Relaxed surfaces of ZrTaC2 (R-3m)

Miller indices refer to the conventional cell with roughly a = 3.2 Å, c = 15.9 Å. A slab's termination, or an adsorbate's site, needn't be the most stable one. Unless it was free, the lattice is the bulk crystal's, which may come from another functional.

A (10-14) slab with CO added as an adsorbate (C17OTa8Zr8), relaxed in RPBE with the first 16 atoms held:
34
Lattice="6.5001 0 0 0 6.5224 0 0 0 21.9911" pbc="T T F"
C 0 3.38 6.25
C 3.25 3.38 6.25
Zr 1.625 1.658 6.346
Zr 4.875 1.658 6.346
C 0 6.484 6.294
C 3.25 6.484 6.294
Ta 1.625 4.93 6.459
Ta 4.875 4.93 6.459
C 1.625 4.968 8.519
C 4.875 4.968 8.519
Ta 0 0.054 8.636
Ta 3.25 0.054 8.636
C 1.625 1.601 8.585
C 4.875 1.601 8.585
Zr 0 3.255 8.636
Zr 3.25 3.255 8.636
C 0 0.064 10.911
C 3.25 0.064 10.891
Ta 1.604 1.631 10.865
Ta 4.896 1.631 10.864
C 0 3.218 10.926
Zr 1.609 4.913 10.862
Zr 4.891 4.913 10.862
C 3.25 3.22 10.976
Ta 3.25 3.252 13.035
Zr 0 0.014 13.141
Zr 3.25 0.004 13.127
Ta 0 3.262 13.108
C 1.638 1.692 13.197
C 4.862 1.693 13.198
C 1.639 4.821 13.244
C 4.862 4.82 13.244
C 0.017 3.285 15.352
O 0.031 3.291 16.504

A (10-14) slab with CO added as an adsorbate (C17OTa8Zr8), relaxed in RPBE with the first 16 atoms held:
34
Lattice="6.5001 0 0 0 6.5224 0 0 0 21.9911" pbc="T T F"
C 0 3.38 6.25
C 3.25 3.38 6.25
Zr 1.625 1.658 6.346
Zr 4.875 1.658 6.346
C 0 6.484 6.294
C 3.25 6.484 6.294
Ta 1.625 4.93 6.459
Ta 4.875 4.93 6.459
C 1.625 4.968 8.519
C 4.875 4.968 8.519
Ta 0 0.054 8.636
Ta 3.25 0.054 8.636
C 1.625 1.601 8.585
C 4.875 1.601 8.585
Zr 0 3.255 8.636
Zr 3.25 3.255 8.636
Ta 4.872 1.604 10.816
C 0.008 0.053 10.894
C 3.247 0.059 10.927
Ta 1.657 1.614 10.859
Zr 1.639 4.916 10.887
Zr 4.858 4.92 10.868
C 0.004 3.218 10.961
C 3.249 3.213 10.965
Ta 6.449 3.218 13.008
Zr 6.469 0.034 13.118
Ta 3.291 3.191 13.101
Zr 3.268 0.065 13.242
C 1.615 1.691 13.179
C 4.875 1.7 13.239
C 4.931 4.796 13.197
C 1.573 4.837 13.267
C 2.415 4.658 14.458
O 2.688 5.596 15.288
